Relaxed structures from a DFT study of these cases:
- the reaction In* + 3 HCl(g) + CO(g) → In vacancy holding 3 H + InCl3(CO)(g) at a top In atom (originally bonded to 5 O) on bare bixbyite In2O3(111)
- the reaction InCl3* + CO(g) → InCl3(CO)* at a top In atom (originally bonded to 5 O) on bare bixbyite In2O3(111)
- the reaction InCl3(CO)* + 3 H* (on O) → In vacancy holding 3 H + InCl3(CO)(g) at a top In atom (originally bonded to 5 O) on bare bixbyite In2O3(111)
- the etch reaction 1/2 In2O3(s) + 3 HCl(g) + CO(g) → InCl3(CO)(g) + 1.5 H2O(g) of bulk In2O3 (Ia-3)
- a top In atom (originally bonded to 5 O) carrying 3 Cl (the surface has 3 H on its O atoms) on bare bixbyite In2O3(111)
- a top In atom (originally bonded to 5 O) carrying 3 Cl and 1 CO (the surface has 3 H on its O atoms) on bare bixbyite In2O3(111)

They can include metastable forms and reference structures, such as a clean host or a free molecule. Learned potentials proposed many of the starting structures, and made any amorphous part.

A slab (Cl3H3In48O72), relaxed in r2SCAN+rVV10 with the first 40 atoms held:
126
Lattice="14.3236 0 0 -7.1618 12.4046 0 0 0 27.5" pbc="T T F"
O -0.072 6.263 6
O 1.769 9.211 6
O -1.705 9.331 6
O 3.417 6.011 6.369
O -3.668 6.436 6.37
O 0.243 12.359 6.369
O 10.505 0.03 6.508
O 8.788 2.981 6.468
O 1.933 3.287 6.508
O 5.347 3.3 6.468
O 7.343 6.12 6.468
O 9.039 9.083 6.508
In -0.003 8.268 6.784
In 6.966 1.944 6.857
In 9.152 5.06 6.857
In 5.36 5.396 6.857
In -1.804 5.543 6.966
In 3.259 8.071 6.965
In -1.463 11.191 6.966
In 10.611 2.016 7.104
In 3.6 2.203 7.105
In 1.517 5.307 7.093
In 7.267 8.181 7.105
In -3.327 8.433 7.094
In 1.802 11.065 7.093
In 0.326 2.225 7.333
In -5.4 11.005 7.333
In 5.066 11.575 7.333
O 1.904 0.682 7.372
O 12.775 1.308 7.37
O 6.798 10.41 7.373
O 5.116 0.781 7.595
O 11.085 4.04 7.595
O 5.277 7.579 7.595
O -0.346 4.232 7.854
O 3.665 9.989 7.854
O -3.326 10.585 7.854
O 1.596 7.308 8.069
O -1.633 7.364 8.07
O 0.03 10.133 8.069
O 7.252 2.184 8.938
O 5.439 5.07 8.972
O 8.79 5.146 8.956
O 10.514 1.816 9.225
O 3.467 2.382 9.242
O 7.482 8.209 9.242
O 1.96 4.853 9.391
O -3.924 8.288 9.373
O 1.985 11.631 9.358
O 0.303 1.985 9.468
O -5.597 11.138 9.467
O 5.288 11.685 9.471
In 10.517 3.985 9.749
In 2.047 0.838 9.792
In 5.374 1.311 9.778
In 12.57 1.379 9.805
In 5.585 7.124 9.768
In 6.852 10.228 9.827
In 0.019 4.139 9.979
In 7.129 4.127 9.984
In -3.588 10.321 9.951
In 3.58 10.342 9.979
In 1.761 6.889 10.11
In -2.05 7.432 10.119
In 0.303 10.434 10.109
In 8.711 1.139 10.16
In 8.961 6.954 10.165
In 3.826 4.232 10.327
O -0.303 6.29 10.487
O 1.893 8.983 10.476
O -1.602 9.532 10.488
O -3.253 12.359 10.527
O -1.937 3.416 10.557
O 5.204 9.055 10.613
O 6.852 0.032 10.714
O 10.841 5.878 10.71
O 3.807 6.468 10.754
O 5.563 3.081 10.986
O 8.861 3.234 10.985
O 7.099 6.087 11.009
O 1.626 0.886 11.868
O 12.675 0.986 11.858
O 7.181 10.6 11.894
O 0.292 4.024 12.105
O -3.903 10.129 12.112
O 3.468 10.714 12.104
O 9.072 0.758 12.294
O 9.224 7.471 12.342
H 6.217 2.578 12.438
O 3.088 4.295 12.361
O 0.339 10.194 12.534
In -0.341 6.041 12.621
O 1.496 6.996 12.624
O -1.942 7.587 12.57
In 2.094 9.096 12.617
In -1.788 9.658 12.621
In -3.796 12.266 12.686
In -1.53 2.983 12.849
In 10.721 6.037 12.839
In 3.585 6.246 12.874
In 8.611 9.438 12.917
In 5.337 9.619 12.865
In 0.042 12.337 12.858
In 11.034 0.22 13.008
In 1.838 2.752 13.011
In 14.255 0.07 13.059
In 8.947 2.866 13.069
In 7.407 6.373 13.082
O 6.737 2.159 13.199
O -1.886 11.624 13.333
O 3.806 8.253 13.432
O -1.944 4.991 13.466
O 8.954 4.953 13.475
O 3.591 1.693 13.642
O 10.897 2.285 13.584
O 5.507 5.667 13.609
O 6.947 8.374 13.583
O 0.079 1.997 13.925
O 5.404 11.483 13.923
O -5.476 11.35 14.024
H 5.488 4.958 14.283
In 5.248 1.607 14.885
H -5.267 11.483 14.961
Cl 7.67 0.353 15.303
Cl 5.579 3.699 15.993
Cl 4.181 0.044 16.367

A slab (Cl3H3In48O72), relaxed in r2SCAN+rVV10 with the first 40 atoms held:
126
Lattice="14.3236 0 0 -7.1618 12.4046 0 0 0 27.5" pbc="T T F"
O -0.072 6.263 6
O 1.769 9.211 6
O -1.705 9.331 6
O 3.417 6.011 6.369
O -3.668 6.436 6.37
O 0.243 12.359 6.369
O 10.505 0.03 6.508
O 8.788 2.981 6.468
O 1.933 3.287 6.508
O 5.347 3.3 6.468
O 7.343 6.12 6.468
O 9.039 9.083 6.508
In -0.003 8.268 6.784
In 6.966 1.944 6.857
In 9.152 5.06 6.857
In 5.36 5.396 6.857
In -1.804 5.543 6.966
In 3.259 8.071 6.965
In -1.463 11.191 6.966
In 10.611 2.016 7.104
In 3.6 2.203 7.105
In 1.517 5.307 7.093
In 7.267 8.181 7.105
In -3.327 8.433 7.094
In 1.802 11.065 7.093
In 0.326 2.225 7.333
In -5.4 11.005 7.333
In 5.066 11.575 7.333
O 1.904 0.682 7.372
O 12.775 1.308 7.37
O 6.798 10.41 7.373
O 5.116 0.781 7.595
O 11.085 4.04 7.595
O 5.277 7.579 7.595
O -0.346 4.232 7.854
O 3.665 9.989 7.854
O -3.326 10.585 7.854
O 1.596 7.308 8.069
O -1.633 7.364 8.07
O 0.03 10.133 8.069
O 7.192 2.213 8.977
O 5.458 5.025 8.984
O 8.815 5.162 8.957
O 10.511 1.822 9.227
O 3.526 2.384 9.241
O 7.482 8.198 9.235
O 1.915 4.871 9.326
O -3.909 8.311 9.37
O 1.978 11.642 9.353
O 0.319 1.991 9.468
O -5.593 11.15 9.47
O 5.276 11.682 9.463
In 5.357 1.242 9.747
In 10.539 3.998 9.749
In 2.056 0.84 9.849
In 12.585 1.361 9.823
In 5.578 7.123 9.777
In 6.853 10.224 9.833
In -0.008 4.144 9.969
In 7.189 4.16 9.979
In -3.587 10.346 9.981
In 3.579 10.335 9.975
In 1.735 6.904 10.119
In -2.044 7.453 10.117
In 0.314 10.441 10.105
In 8.725 1.144 10.177
In 3.764 4.289 10.193
In 8.975 6.994 10.18
O -0.324 6.286 10.48
O 1.87 8.998 10.479
O -1.567 9.545 10.494
O -1.943 3.396 10.564
O 5.186 9.037 10.577
O -3.244 12.375 10.592
O 6.85 0.052 10.723
O 10.846 5.896 10.707
O 3.786 6.459 10.737
O 5.584 3.073 11.042
O 8.872 3.228 10.999
O 7.104 6.078 11.001
O 1.688 0.948 11.899
O 12.731 0.955 11.865
O 7.128 10.554 11.875
H 5.442 3.099 12.001
O 0.284 4.05 12.08
O -3.838 10.109 12.112
O 3.487 10.665 12.097
O 3.174 4.176 12.191
O 9.091 0.692 12.291
O 9.218 7.518 12.334
O 1.493 6.968 12.548
In -0.355 6.038 12.628
O -1.92 7.6 12.587
In 2.108 9.067 12.617
In -1.778 9.681 12.627
O 0.365 10.231 12.62
In 10.733 6.099 12.838
In -0.017 12.386 12.838
In -1.513 2.958 12.859
In 3.536 6.127 12.909
In 5.347 9.574 12.863
In -3.863 12.246 12.906
In 11.085 0.171 12.969
In 1.778 2.813 12.991
In 8.617 9.512 12.99
In 9.086 2.901 13.083
In 7.424 6.398 13.076
In 0.002 0.014 13.176
O -1.966 4.978 13.44
O 3.81 8.17 13.397
O -1.871 11.635 13.422
O 8.991 4.988 13.472
O 5.544 5.526 13.519
O 7.244 1.975 13.65
O 10.951 2.222 13.617
O 6.946 8.353 13.604
O 3.387 1.725 13.936
O 0.051 2.003 13.934
O 5.397 11.439 13.938
O -5.479 11.343 13.972
H 5.536 4.983 14.325
H 6.711 2.324 14.386
Cl 2.398 4.714 15.149
In 3.638 2.567 15.738
Cl 5.856 3.471 16
Cl 2.849 1.66 17.708

A slab (Cl3H3In48O72), relaxed in r2SCAN+rVV10 with the first 40 atoms held:
126
Lattice="14.3236 0 0 -7.1618 12.4046 0 0 0 27.5" pbc="T T F"
O -0.072 6.263 6
O 1.769 9.211 6
O -1.705 9.331 6
O 3.417 6.011 6.369
O -3.668 6.436 6.37
O 0.243 12.359 6.369
O 10.505 0.03 6.508
O 8.788 2.981 6.468
O 1.933 3.287 6.508
O 5.347 3.3 6.468
O 7.343 6.12 6.468
O 9.039 9.083 6.508
In -0.003 8.268 6.784
In 6.966 1.944 6.857
In 9.152 5.06 6.857
In 5.36 5.396 6.857
In -1.804 5.543 6.966
In 3.259 8.071 6.965
In -1.463 11.191 6.966
In 10.611 2.016 7.104
In 3.6 2.203 7.105
In 1.517 5.307 7.093
In 7.267 8.181 7.105
In -3.327 8.433 7.094
In 1.802 11.065 7.093
In 0.326 2.225 7.333
In -5.4 11.005 7.333
In 5.066 11.575 7.333
O 1.904 0.682 7.372
O 12.775 1.308 7.37
O 6.798 10.41 7.373
O 5.116 0.781 7.595
O 11.085 4.04 7.595
O 5.277 7.579 7.595
O -0.346 4.232 7.854
O 3.665 9.989 7.854
O -3.326 10.585 7.854
O 1.596 7.308 8.069
O -1.633 7.364 8.07
O 0.03 10.133 8.069
O 7.275 2.17 8.94
O 5.449 5.078 8.96
O 8.795 5.129 8.961
O 10.517 1.813 9.223
O 3.453 2.37 9.23
O 7.489 8.206 9.236
O 1.949 4.855 9.367
O -3.912 8.305 9.388
O 1.984 11.626 9.363
O 0.304 1.984 9.47
O -5.588 11.143 9.473
O 5.285 11.671 9.468
In 10.521 3.983 9.75
In 2.05 0.84 9.818
In 5.373 1.338 9.785
In 12.573 1.371 9.788
In 5.581 7.113 9.769
In 6.858 10.22 9.821
In 0.015 4.139 9.975
In 7.133 4.11 9.997
In -3.58 10.34 9.968
In 3.578 10.322 9.976
In 1.756 6.886 10.108
In -2.042 7.44 10.118
In 0.306 10.447 10.107
In 8.726 1.135 10.172
In 8.968 6.955 10.152
In 3.828 4.233 10.28
O -0.308 6.291 10.496
O 1.863 8.985 10.492
O -1.584 9.542 10.511
O -1.941 3.404 10.561
O 5.21 9.042 10.604
O -3.232 12.372 10.574
O 6.84 0.045 10.736
O 10.848 5.884 10.703
O 3.789 6.475 10.75
O 5.555 3.102 10.961
O 8.881 3.217 11.017
O 7.117 6.081 10.989
O 12.677 0.952 11.827
O 1.653 0.888 11.889
O 7.19 10.563 11.89
O 0.271 4.033 12.098
O -3.884 10.148 12.144
O 3.484 10.655 12.103
O 9.089 0.686 12.283
O 3.105 4.244 12.281
O 9.222 7.479 12.326
In -0.354 6.032 12.635
O 1.48 6.985 12.63
O -1.937 7.593 12.591
In 2.094 9.071 12.628
In -1.768 9.663 12.639
O 0.361 10.233 12.631
In -3.772 12.286 12.742
In -1.534 2.963 12.836
In 10.725 6.063 12.832
In -0.02 12.392 12.847
In 3.541 6.185 12.888
In 8.616 9.424 12.927
In 5.34 9.568 12.855
In 14.264 0.047 13.04
In 11.06 0.167 12.97
In 1.774 2.811 13.046
In 9.074 2.876 13.096
In 7.401 6.346 13.061
H 5.47 4.547 13.199
O 3.81 8.192 13.436
O -1.87 11.605 13.428
O -1.967 4.975 13.454
O 8.98 4.969 13.485
O 5.508 5.472 13.495
O 10.954 2.212 13.625
O 6.943 8.325 13.593
O 3.401 1.649 13.834
O 7.355 1.867 13.849
O 0.023 1.96 13.907
O 5.417 11.436 13.905
O -5.491 11.32 14.046
H 6.785 2.179 14.573
H -5.409 11.48 15
Cl 2.268 4.207 15.446
In 3.584 2.137 15.778
Cl 5.758 2.736 16.463
Cl 2.529 0.413 16.992

A slab (Cl3H3In48O72), relaxed in r2SCAN+rVV10 with the first 40 atoms held:
126
Lattice="14.3236 0 0 -7.1618 12.4046 0 0 0 27.5" pbc="T T F"
O -0.072 6.263 6
O 1.769 9.211 6
O -1.705 9.331 6
O 3.417 6.011 6.369
O -3.668 6.436 6.37
O 0.243 12.359 6.369
O 10.505 0.03 6.508
O 8.788 2.981 6.468
O 1.933 3.287 6.508
O 5.347 3.3 6.468
O 7.343 6.12 6.468
O 9.039 9.083 6.508
In -0.003 8.268 6.784
In 6.966 1.944 6.857
In 9.152 5.06 6.857
In 5.36 5.396 6.857
In -1.804 5.543 6.966
In 3.259 8.071 6.965
In -1.463 11.191 6.966
In 10.611 2.016 7.104
In 3.6 2.203 7.105
In 1.517 5.307 7.093
In 7.267 8.181 7.105
In -3.327 8.433 7.094
In 1.802 11.065 7.093
In 0.326 2.225 7.333
In -5.4 11.005 7.333
In 5.066 11.575 7.333
O 1.904 0.682 7.372
O 12.775 1.308 7.37
O 6.798 10.41 7.373
O 5.116 0.781 7.595
O 11.085 4.04 7.595
O 5.277 7.579 7.595
O -0.346 4.232 7.854
O 3.665 9.989 7.854
O -3.326 10.585 7.854
O 1.596 7.308 8.069
O -1.633 7.364 8.07
O 0.03 10.133 8.069
O 8.807 5.175 8.947
O 7.216 2.205 8.955
O 5.453 5.018 8.985
O 10.526 1.814 9.224
O 7.484 8.199 9.227
O 3.52 2.393 9.25
O 1.922 4.867 9.344
O 1.98 11.639 9.339
O -3.915 8.309 9.363
O 0.314 1.996 9.469
O -5.602 11.165 9.472
O 5.277 11.689 9.47
In 5.357 1.256 9.748
In 10.518 3.999 9.739
In 12.582 1.365 9.804
In 5.582 7.118 9.772
In 6.843 10.212 9.797
In 2.045 0.853 9.862
In 0.01 4.141 9.975
In 7.192 4.143 9.975
In -3.593 10.348 9.979
In 3.567 10.331 9.969
In 1.736 6.907 10.12
In -2.048 7.45 10.12
In 0.303 10.454 10.113
In 8.724 1.138 10.177
In 3.792 4.292 10.216
In 8.972 6.991 10.173
O -1.945 3.411 10.544
O -0.323 6.26 10.495
O 1.858 8.998 10.48
O -1.584 9.542 10.482
O 5.181 9.035 10.559
O -3.283 12.398 10.62
O 6.824 0.041 10.681
O 10.847 5.891 10.708
O 3.787 6.482 10.733
O 5.61 3.055 11.049
O 8.89 3.231 10.969
O 7.103 6.077 10.99
O 7.119 10.532 11.837
O 1.598 1.004 11.93
O 12.763 1.014 11.883
H 5.864 2.854 11.987
O 0.233 3.973 12.139
O -3.858 10.104 12.099
O 3.508 10.661 12.083
O 3.124 4.258 12.174
O 9.105 0.635 12.252
O 9.206 7.523 12.322
In -0.36 6.046 12.639
O 1.474 6.984 12.56
O -1.929 7.601 12.573
In 2.071 9.111 12.617
In -1.777 9.688 12.619
O 0.343 10.28 12.58
In 7.061 0.103 12.826
In -1.657 3.025 12.757
In 10.704 6.096 12.837
In 5.324 9.57 12.845
In 11.056 0.192 12.944
In 3.532 6.184 12.902
In -3.873 12.24 12.89
In 1.833 2.864 12.993
In 8.61 9.499 12.972
In 8.903 2.866 13.087
In 7.411 6.392 13.07
In 7.144 12.353 13.055
O 7.005 2.099 13.329
O 3.767 8.212 13.417
O -1.91 11.613 13.428
O -1.974 5.003 13.463
O 8.973 4.995 13.458
O 5.506 5.611 13.533
O 10.871 2.263 13.557
O 6.929 8.362 13.582
O 3.374 1.721 13.88
O -5.516 11.356 13.935
O 5.391 11.473 13.905
O -0.022 1.996 14.043
H 5.536 4.965 14.26
H -0.061 2.003 15.007
Cl 2.345 4.56 15.132
In 3.956 2.565 15.609
Cl 5.945 3.735 16.048
Cl 3.04 1.448 17.436

A slab (Cl3H3In48O72), relaxed in r2SCAN+rVV10 with the first 40 atoms held:
126
Lattice="14.3236 0 0 -7.1618 12.4046 0 0 0 27.5" pbc="T T F"
O -0.072 6.263 6
O 1.769 9.211 6
O -1.705 9.331 6
O 3.417 6.011 6.369
O -3.668 6.436 6.37
O 0.243 12.359 6.369
O 10.505 0.03 6.508
O 8.788 2.981 6.468
O 1.933 3.287 6.508
O 5.347 3.3 6.468
O 7.343 6.12 6.468
O 9.039 9.083 6.508
In -0.003 8.268 6.784
In 6.966 1.944 6.857
In 9.152 5.06 6.857
In 5.36 5.396 6.857
In -1.804 5.543 6.966
In 3.259 8.071 6.965
In -1.463 11.191 6.966
In 10.611 2.016 7.104
In 3.6 2.203 7.105
In 1.517 5.307 7.093
In 7.267 8.181 7.105
In -3.327 8.433 7.094
In 1.802 11.065 7.093
In 0.326 2.225 7.333
In -5.4 11.005 7.333
In 5.066 11.575 7.333
O 1.904 0.682 7.372
O 12.775 1.308 7.37
O 6.798 10.41 7.373
O 5.116 0.781 7.595
O 11.085 4.04 7.595
O 5.277 7.579 7.595
O -0.346 4.232 7.854
O 3.665 9.989 7.854
O -3.326 10.585 7.854
O 1.596 7.308 8.069
O -1.633 7.364 8.07
O 0.03 10.133 8.069
O 8.767 5.164 8.942
O 7.203 2.209 8.971
O 5.423 5.028 8.981
O 10.52 1.84 9.232
O 7.438 8.171 9.24
O 3.546 2.379 9.257
O -3.923 8.306 9.284
O 1.982 11.655 9.341
O 1.911 4.86 9.354
O 0.305 1.968 9.501
O -5.604 11.189 9.496
O 5.312 11.663 9.475
In 5.397 1.216 9.774
In 10.562 4.039 9.752
In 5.531 7.114 9.812
In 2.061 0.884 9.916
In 12.557 1.324 9.9
In 6.883 10.203 9.908
In -3.612 10.319 9.948
In -0.029 4.128 9.959
In 7.156 4.141 9.978
In 3.595 10.356 9.966
In 1.69 6.933 10.116
In 8.98 6.975 10.073
In -2.064 7.443 10.108
In 0.307 10.434 10.101
In 8.725 1.16 10.162
In 3.763 4.285 10.154
O -0.344 6.245 10.435
O 1.926 9.017 10.446
O -1.612 9.554 10.426
O 12.375 3.37 10.604
O 5.189 9.023 10.623
O -3.251 12.361 10.581
O 10.839 5.918 10.726
O 6.886 0.04 10.78
O 3.728 6.392 10.83
O 8.891 3.32 10.966
O 5.649 2.996 11.114
O 6.923 5.983 11.072
O 12.667 0.928 11.96
O 1.905 1.161 12.038
O 7.182 10.526 11.961
O 0.285 4.065 12.064
O 9.085 7.59 12.05
O -3.85 10.095 12.077
O 3.518 10.707 12.069
O 9.076 0.925 12.246
O 3.34 4.048 12.27
O 1.376 7.085 12.446
O 0.311 10.125 12.43
O -1.88 7.624 12.462
In -0.41 6.032 12.598
In 2.133 9.168 12.614
In -1.804 9.685 12.572
In -3.835 12.138 12.788
In -1.572 2.966 12.866
In 5.364 9.573 12.883
In 0.239 12.191 12.941
In 9.276 3.048 12.997
In 5.091 3.194 13.05
In 3.214 6.174 12.974
In -3.618 6.394 12.967
In 7.526 6.488 13.005
In 10.94 0.115 13.201
In 1.645 2.982 13.207
In 8.723 9.432 13.186
In 7.123 12.397 13.213
O -2.039 5.015 13.398
O 3.765 8.161 13.426
O -1.807 11.671 13.352
O 9.023 5.083 13.467
O 6.92 8.325 13.688
O 10.969 2.224 13.762
O -0.011 2.003 13.991
O -5.437 11.412 13.966
O 5.392 11.401 14.013
Cl 7.104 2.225 14.284
O 1.967 4.928 14.307
Cl 5.48 5.339 14.306
O -4.189 8.065 14.333
O 1.91 11.641 14.277
Cl 3.708 1.869 14.625
H 1.839 11.628 15.236
H 1.998 4.982 15.266
H -4.157 8.019 15.292

A slab (Cl3H3In48O72), relaxed in r2SCAN+rVV10 with the first 40 atoms held:
126
Lattice="14.3236 0 0 -7.1618 12.4046 0 0 0 27.5" pbc="T T F"
O -0.072 6.263 6
O 1.769 9.211 6
O -1.705 9.331 6
O 3.417 6.011 6.369
O -3.668 6.436 6.37
O 0.243 12.359 6.369
O 10.505 0.03 6.508
O 8.788 2.981 6.468
O 1.933 3.287 6.508
O 5.347 3.3 6.468
O 7.343 6.12 6.468
O 9.039 9.083 6.508
In -0.003 8.268 6.784
In 6.966 1.944 6.857
In 9.152 5.06 6.857
In 5.36 5.396 6.857
In -1.804 5.543 6.966
In 3.259 8.071 6.965
In -1.463 11.191 6.966
In 10.611 2.016 7.104
In 3.6 2.203 7.105
In 1.517 5.307 7.093
In 7.267 8.181 7.105
In -3.327 8.433 7.094
In 1.802 11.065 7.093
In 0.326 2.225 7.333
In -5.4 11.005 7.333
In 5.066 11.575 7.333
O 1.904 0.682 7.372
O 12.775 1.308 7.37
O 6.798 10.41 7.373
O 5.116 0.781 7.595
O 11.085 4.04 7.595
O 5.277 7.579 7.595
O -0.346 4.232 7.854
O 3.665 9.989 7.854
O -3.326 10.585 7.854
O 1.596 7.308 8.069
O -1.633 7.364 8.07
O 0.03 10.133 8.069
O 8.793 5.147 8.936
O 7.166 2.227 8.997
O 5.422 5.029 8.996
O 10.506 1.832 9.229
O 7.478 8.224 9.223
O 3.533 2.39 9.276
O -3.931 8.288 9.325
O 1.961 11.656 9.325
O 1.93 4.851 9.416
O 0.301 1.984 9.488
O -5.597 11.165 9.474
O 5.288 11.686 9.456
In 10.526 4.007 9.727
In 2.056 0.852 9.836
In 5.375 1.284 9.845
In 5.572 7.119 9.78
In 6.843 10.22 9.815
In 12.556 1.345 9.883
In -3.6 10.319 9.937
In -0.023 4.144 9.968
In 7.133 4.157 10.019
In 3.577 10.353 9.951
In 1.729 6.929 10.135
In 8.966 6.981 10.139
In -2.062 7.436 10.096
In 0.302 10.434 10.1
In 8.702 1.155 10.159
In 3.789 4.272 10.285
O -1.615 9.52 10.427
O -0.333 6.281 10.474
O 1.92 9.01 10.464
O -1.955 3.4 10.587
O 5.18 9.024 10.584
O -3.255 12.354 10.586
O 10.839 5.898 10.695
O 6.862 0.047 10.783
O 3.768 6.424 10.772
O 7.139 6.109 10.936
O 8.87 3.303 10.978
O 5.533 3.117 11.231
O 1.76 1.003 11.926
O 12.655 0.955 11.936
O 7.114 10.596 11.854
O 3.514 10.753 12.014
O 0.29 4.074 12.093
O -3.87 10.048 12.058
O 9.069 0.886 12.233
O 9.195 7.531 12.315
O 0.289 10.113 12.381
O 3.204 4.145 12.498
O 1.493 7.037 12.526
In -0.351 6.073 12.616
O -1.94 7.583 12.578
In 2.12 9.227 12.646
In -1.802 9.645 12.562
In 10.72 6.123 12.823
In 5.338 9.648 12.842
In -3.837 12.109 12.765
In -1.57 2.954 12.861
In 3.556 6.353 12.928
In 0.199 12.18 12.939
In 1.662 2.802 13.017
In 9.2 2.972 13.021
In 7.39 6.428 13.031
In 8.578 9.504 12.967
In 14.271 0.01 13.172
In 10.928 0.13 13.172
O 5.516 5.588 13.191
In 5.119 3.57 13.341
O -1.969 4.986 13.416
O -1.821 11.579 13.357
O 8.988 5.024 13.456
O 3.778 8.362 13.502
O 6.91 8.382 13.59
O 10.956 2.228 13.741
O -5.476 11.356 13.906
O 0.013 2.006 13.965
O 5.389 11.448 13.99
Cl 7.101 2.096 14.246
O 1.905 11.512 14.213
Cl 3.598 1.654 14.408
O 2.94 6.057 15.079
H 1.838 11.481 15.172
H 3.154 6.931 15.435
H 3.603 5.429 15.49
Cl 5.035 4.125 15.829

A slab (CCl3H3In48O73), relaxed in r2SCAN+rVV10 with the first 40 atoms held:
128
Lattice="14.3236 0 0 -7.1618 12.4046 0 0 0 27.5" pbc="T T F"
O -0.072 6.263 6
O 1.769 9.211 6
O -1.705 9.331 6
O 3.417 6.011 6.369
O -3.668 6.436 6.37
O 0.243 12.359 6.369
O 10.505 0.03 6.508
O 8.788 2.981 6.468
O 1.933 3.287 6.508
O 5.347 3.3 6.468
O 7.343 6.12 6.468
O 9.039 9.083 6.508
In -0.003 8.268 6.784
In 6.966 1.944 6.857
In 9.152 5.06 6.857
In 5.36 5.396 6.857
In -1.804 5.543 6.966
In 3.259 8.071 6.965
In -1.463 11.191 6.966
In 10.611 2.016 7.104
In 3.6 2.203 7.105
In 1.517 5.307 7.093
In 7.267 8.181 7.105
In -3.327 8.433 7.094
In 1.802 11.065 7.093
In 0.326 2.225 7.333
In -5.4 11.005 7.333
In 5.066 11.575 7.333
O 1.904 0.682 7.372
O 12.775 1.308 7.37
O 6.798 10.41 7.373
O 5.116 0.781 7.595
O 11.085 4.04 7.595
O 5.277 7.579 7.595
O -0.346 4.232 7.854
O 3.665 9.989 7.854
O -3.326 10.585 7.854
O 1.596 7.308 8.069
O -1.633 7.364 8.07
O 0.03 10.133 8.069
O 7.203 2.21 8.964
O 5.466 5.019 8.98
O 8.812 5.168 8.952
O 10.523 1.821 9.226
O 3.52 2.385 9.246
O 7.487 8.199 9.227
O 1.916 4.869 9.326
O 1.978 11.641 9.336
O -3.911 8.307 9.364
O 0.314 1.994 9.47
O -5.599 11.167 9.474
O 5.278 11.691 9.471
In 5.355 1.247 9.749
In 10.517 3.996 9.747
In 12.583 1.365 9.807
In 5.584 7.121 9.773
In 6.848 10.215 9.8
In 2.045 0.855 9.87
In 0.011 4.137 9.976
In 7.197 4.146 9.985
In -3.591 10.345 9.978
In 3.567 10.331 9.97
In 1.736 6.909 10.119
In -2.044 7.446 10.12
In 0.306 10.455 10.11
In 8.726 1.141 10.175
In 3.788 4.301 10.175
In 8.976 6.991 10.175
O -1.946 3.408 10.548
O -0.324 6.254 10.495
O 1.86 9.003 10.479
O -1.577 9.54 10.486
O 5.186 9.039 10.561
O -3.279 12.392 10.62
O 6.828 0.045 10.7
O 10.849 5.889 10.708
O 3.785 6.486 10.718
O 5.594 3.063 11.041
O 8.874 3.225 10.997
O 7.106 6.08 10.989
O 7.131 10.527 11.842
O 1.612 1.006 11.939
O 12.779 1.009 11.884
H 5.654 2.966 12.01
O 0.243 3.968 12.138
O 3.133 4.245 12.125
O -3.848 10.102 12.098
O 3.515 10.658 12.086
O 9.128 0.639 12.23
O 9.213 7.517 12.323
O 1.477 6.982 12.54
In -0.352 6.035 12.64
O -1.923 7.594 12.578
In 2.085 9.101 12.618
In -1.771 9.68 12.624
O 0.354 10.267 12.596
In 7.107 0.065 12.839
In -1.638 3.016 12.765
In 10.71 6.088 12.838
In 5.334 9.562 12.844
In 11.074 0.187 12.943
In 3.523 6.16 12.901
In -3.857 12.242 12.884
In 1.859 2.876 13.008
In 8.622 9.495 12.977
In 8.918 2.845 13.125
In 7.417 6.387 13.069
In 7.16 12.35 13.062
O 3.779 8.197 13.407
O -1.896 11.605 13.442
O -1.968 4.994 13.463
O 8.978 4.985 13.453
O 5.518 5.568 13.486
O 7.103 1.977 13.602
O 10.894 2.25 13.571
O 6.94 8.358 13.59
O 3.455 1.747 13.824
O -5.494 11.356 13.937
O 5.407 11.465 13.904
O 0.004 1.992 14.048
H 5.527 5.106 14.345
H -0.025 2.002 15.013
Cl 2.388 4.606 15.032
In 4.141 2.517 15.552
C 5.973 0.802 15.833
O 6.812 0.142 16.19
Cl 5.846 4.048 16.171
Cl 2.938 1.62 17.357
